Relaxed structures: Pnma SrHfO3(010) on P4/nmm Bi2OS2(001)

1 cell of SrHfO3(010) on 2 of Bi2OS2(001), with [100] along [110]; the film is strained by −3.0% and −3.3% in the plane and +2.4% along its normal. The learned potential PET-MAD placed the film on the substrate, for up to three pairs of terminations. DFT then relaxed up to 6 Å on each side of the interface, with the rest of the substrate held and the rest of the film rigid, and the same atoms of each slab alone.

The interface (16 Bi, 10 Hf, 38 O, 16 S and 10 Sr atoms), relaxed in r2SCAN+rVV10:
90
Lattice="3.9508 3.9508 0 -3.9508 3.9508 0 0 0 60.48" pbc="T T F"
S 0.004 1.98 7.292
S 0.004 5.93 7.292
Bi -1.984 3.952 7.636
Bi 1.967 3.952 7.636
S -1.975 3.952 10.121
S 1.976 3.952 10.121
Bi 0 1.975 11.456
Bi 0 5.926 11.456
O 0 0 12.711
O -1.975 1.975 12.711
O 1.975 1.975 12.711
O 0 3.951 12.711
Bi -1.975 3.951 13.966
Bi 1.975 3.951 13.966
S 0 1.975 15.317
S 0 5.926 15.317
Bi 0 1.975 17.821
Bi 0 5.926 17.821
S -1.975 3.951 18.182
S 1.975 3.951 18.182
S 0 1.975 21.16
S 0 5.926 21.16
Bi -1.975 3.951 21.521
Bi 1.975 3.951 21.521
S -1.975 3.951 24.025
S 1.975 3.951 24.025
Bi 0 1.975 25.376
Bi 0 5.926 25.376
O 0 0 26.631
O -1.975 1.975 26.631
O 1.975 1.975 26.631
O 0 3.951 26.631
Bi -1.975 3.951 27.886
Bi 1.975 3.951 27.886
S -0.012 1.997 29.235
S 0.023 5.914 29.234
Bi -0.014 2.032 31.739
Bi 0.057 5.912 31.739
S 2.017 3.89 31.771
S -2.036 3.993 31.771
O -0.041 3.421 34.249
O 1.445 5.886 34.243
Hf -1.975 3.893 34.498
Hf 1.918 3.953 34.498
O -0.047 0.276 34.693
O -1.7 5.88 34.695
Sr 0.095 2.002 36.481
O -1.833 3.651 36.525
O 1.68 4.1 36.525
Sr 0.027 6.02 36.478
O -0.038 0.381 38.368
O -1.596 5.889 38.356
Hf -2.014 3.913 38.614
Hf 1.936 3.912 38.614
O -0.038 3.493 38.846
O 1.52 5.889 38.858
Sr -0.155 1.856 40.688
O 2.192 3.728 40.69
O -2.177 4.185 40.69
Sr -0.125 5.773 40.689
O -0.043 3.518 42.535
O 1.541 5.889 42.52
Hf -2.018 3.914 42.773
Hf 1.935 3.914 42.773
O -0.042 0.361 43.015
O -1.626 5.89 43.031
Sr 0.072 2.022 44.859
O -1.859 3.644 44.86
O 1.676 4.098 44.86
Sr 0.042 6 44.858
O -0.04 0.364 46.705
O -1.621 5.89 46.69
Hf -2.017 3.914 46.943
Hf 1.935 3.914 46.943
O -0.041 3.52 47.185
O 1.545 5.89 47.204
Sr -0.141 1.854 49.018
O 2.169 3.756 49.025
O -2.163 4.157 49.025
Sr -0.128 5.79 49.022
O -0.046 3.427 50.946
O 1.45 5.886 50.943
Hf -2.027 3.922 51.15
Hf 1.942 3.904 51.15
O -0.046 0.473 51.295
O -1.512 5.885 51.3
Sr -0.008 2.081 53.11
Sr 0.103 5.918 53.111
O -1.93 3.684 53.201
O 1.704 4.003 53.2

The strained slab of Pnma SrHfO3(010) alone (10 Hf, 30 O and 10 Sr atoms), relaxed in r2SCAN+rVV10:
50
Lattice="3.9508 3.9508 0 -3.9508 3.9508 0 0 0 32" pbc="T T F"
O -0.022 3.553 6.516
O 1.582 5.902 6.482
Hf -1.944 3.887 6.833
Hf 1.916 3.985 6.832
O -0.031 0.192 7.037
O -1.781 5.893 7.022
Sr 0.117 1.996 8.729
Sr 0.018 6.037 8.721
O -1.794 3.64 8.809
O 1.676 4.142 8.809
O -0.024 0.383 10.634
O -1.594 5.902 10.618
Hf -2 3.923 10.899
Hf 1.948 3.925 10.899
O -0.023 3.517 11.142
O 1.546 5.902 11.156
Sr -0.14 1.87 12.968
O 2.207 3.742 12.97
O -2.162 4.199 12.97
Sr -0.11 5.787 12.969
O -0.028 3.531 14.815
O 1.555 5.903 14.8
Hf -2.003 3.928 15.053
Hf 1.95 3.927 15.053
O -0.027 0.375 15.295
O -1.611 5.903 15.311
Sr 0.086 2.035 17.139
O -1.844 3.658 17.14
O 1.69 4.112 17.14
Sr 0.056 6.014 17.138
O -0.026 0.377 18.985
O -1.606 5.904 18.97
Hf -2.002 3.928 19.223
Hf 1.95 3.928 19.223
O -0.026 3.534 19.465
O 1.56 5.903 19.484
Sr -0.126 1.868 21.298
O 2.184 3.77 21.305
O -2.149 4.171 21.305
Sr -0.113 5.803 21.302
O -0.031 3.44 23.226
O 1.464 5.899 23.223
Hf -2.012 3.936 23.43
Hf 1.957 3.918 23.43
O -0.032 0.486 23.575
O -1.497 5.899 23.58
Sr 0.007 2.095 25.39
Sr 0.117 5.931 25.391
O -1.915 3.698 25.481
O 1.719 4.017 25.48

The interface (16 Bi, 10 Hf, 38 O, 16 S and 10 Sr atoms), relaxed in r2SCAN+rVV10:
90
Lattice="3.9508 3.9508 0 -3.9508 3.9508 0 0 0 60.48" pbc="T T F"
S 0.004 1.98 6.965
S 0.004 5.93 6.965
Bi -1.984 3.952 7.308
Bi 1.967 3.952 7.308
S -1.975 3.952 9.793
S 1.976 3.952 9.793
Bi 0 1.975 11.128
Bi 0 5.926 11.128
O 0 0 12.383
O -1.975 1.975 12.383
O 1.975 1.975 12.383
O 0 3.951 12.383
Bi -1.975 3.951 13.638
Bi 1.975 3.951 13.638
S 0 1.975 14.989
S 0 5.926 14.989
Bi 0 1.975 17.493
Bi 0 5.926 17.493
S -1.975 3.951 17.854
S 1.975 3.951 17.854
S 0 1.975 20.832
S 0 5.926 20.832
Bi -1.975 3.951 21.193
Bi 1.975 3.951 21.193
S -1.975 3.951 23.697
S 1.975 3.951 23.697
Bi 0 1.975 25.048
Bi 0 5.926 25.048
O 0 0 26.303
O -1.975 1.975 26.303
O 1.975 1.975 26.303
O 0 3.951 26.303
Bi -1.975 3.951 27.558
Bi 1.975 3.951 27.558
S -0.003 1.98 28.91
S 0.005 5.923 28.91
Bi -0.007 1.987 31.414
Bi 0.012 5.918 31.414
S 1.986 3.942 31.568
S -1.984 3.96 31.567
O -0.15 2.066 34.418
O 0.089 5.772 34.418
Sr -1.86 3.982 34.555
Sr 2.009 4.062 34.557
O 1.982 2.467 36.382
O -3.457 3.956 36.376
Hf 0.019 1.97 36.499
Hf -0.003 5.944 36.5
O -0.442 3.957 36.692
O 1.983 5.481 36.689
O 0.234 1.826 38.612
Sr -2.046 3.858 38.618
Sr 1.883 3.879 38.621
O -0.138 6.166 38.612
O -0.381 3.96 40.445
O 1.986 5.539 40.46
Hf 0.013 1.985 40.697
Hf 0.011 5.936 40.698
O 1.987 2.383 40.94
O -3.548 3.961 40.956
O -0.247 2.169 42.785
Sr 2.1 4.044 42.783
Sr -1.88 4.071 42.783
O 0.17 5.666 42.784
O 1.988 2.386 44.63
O -3.543 3.961 44.615
Hf 0.013 1.986 44.868
Hf 0.012 5.936 44.868
O -0.377 3.961 45.129
O 1.988 5.542 45.11
O 0.27 1.799 46.954
Sr -2.047 3.844 46.953
Sr 1.874 3.878 46.953
O -0.148 6.207 46.955
O -0.381 3.96 48.785
O 1.986 5.539 48.8
Hf 0.012 1.981 49.029
Hf 0.008 5.936 49.03
O 1.988 2.411 49.279
O -3.516 3.962 49.294
O -0.247 2.177 51.117
O 0.194 5.665 51.117
Sr 2.115 4.006 51.206
Sr -1.918 4.084 51.212
O 1.979 2.224 52.919
O -3.692 3.947 52.926
Hf -0.024 2.034 53.101
Hf 0.061 5.896 53.101
O -0.38 3.956 53.406
O 1.986 5.537 53.383

The strained slab of Pnma SrHfO3(010) alone (10 Hf, 30 O and 10 Sr atoms), relaxed in r2SCAN+rVV10:
50
Lattice="3.9508 3.9508 0 -3.9508 3.9508 0 0 0 32" pbc="T T F"
O -0.195 2.08 6.514
O 0.104 5.726 6.514
Sr -1.823 3.992 6.617
Sr 2.018 4.1 6.619
O 1.985 2.494 8.427
O -3.43 3.959 8.421
Hf 0.023 1.976 8.57
Hf 0.003 5.948 8.57
O -0.468 3.96 8.765
O 1.986 5.455 8.763
O 0.242 1.828 10.686
Sr -2.046 3.858 10.699
Sr 1.883 3.879 10.702
O -0.138 6.174 10.686
O -0.379 3.963 12.521
O 1.988 5.542 12.536
Hf 0.015 1.987 12.774
Hf 0.013 5.939 12.774
O 1.989 2.386 13.016
O -3.546 3.963 13.032
O -0.244 2.171 14.861
Sr 2.103 4.046 14.859
Sr -1.878 4.074 14.859
O 0.172 5.669 14.861
O 1.99 2.388 16.706
O -3.541 3.963 16.691
Hf 0.015 1.988 16.944
Hf 0.014 5.939 16.944
O -0.375 3.963 17.205
O 1.99 5.544 17.186
O 0.272 1.802 19.031
Sr -2.045 3.846 19.03
Sr 1.876 3.88 19.029
O -0.146 6.209 19.031
O -0.379 3.963 20.861
O 1.988 5.542 20.876
Hf 0.014 1.983 21.105
Hf 0.01 5.939 21.106
O 1.99 2.413 21.355
O -3.514 3.964 21.37
O -0.245 2.179 23.193
O 0.197 5.668 23.194
Sr 2.117 4.008 23.283
Sr -1.916 4.086 23.288
O 1.981 2.227 24.995
O -3.69 3.95 25.003
Hf -0.022 2.037 25.177
Hf 0.063 5.898 25.177
O -0.378 3.958 25.482
O 1.988 5.54 25.459
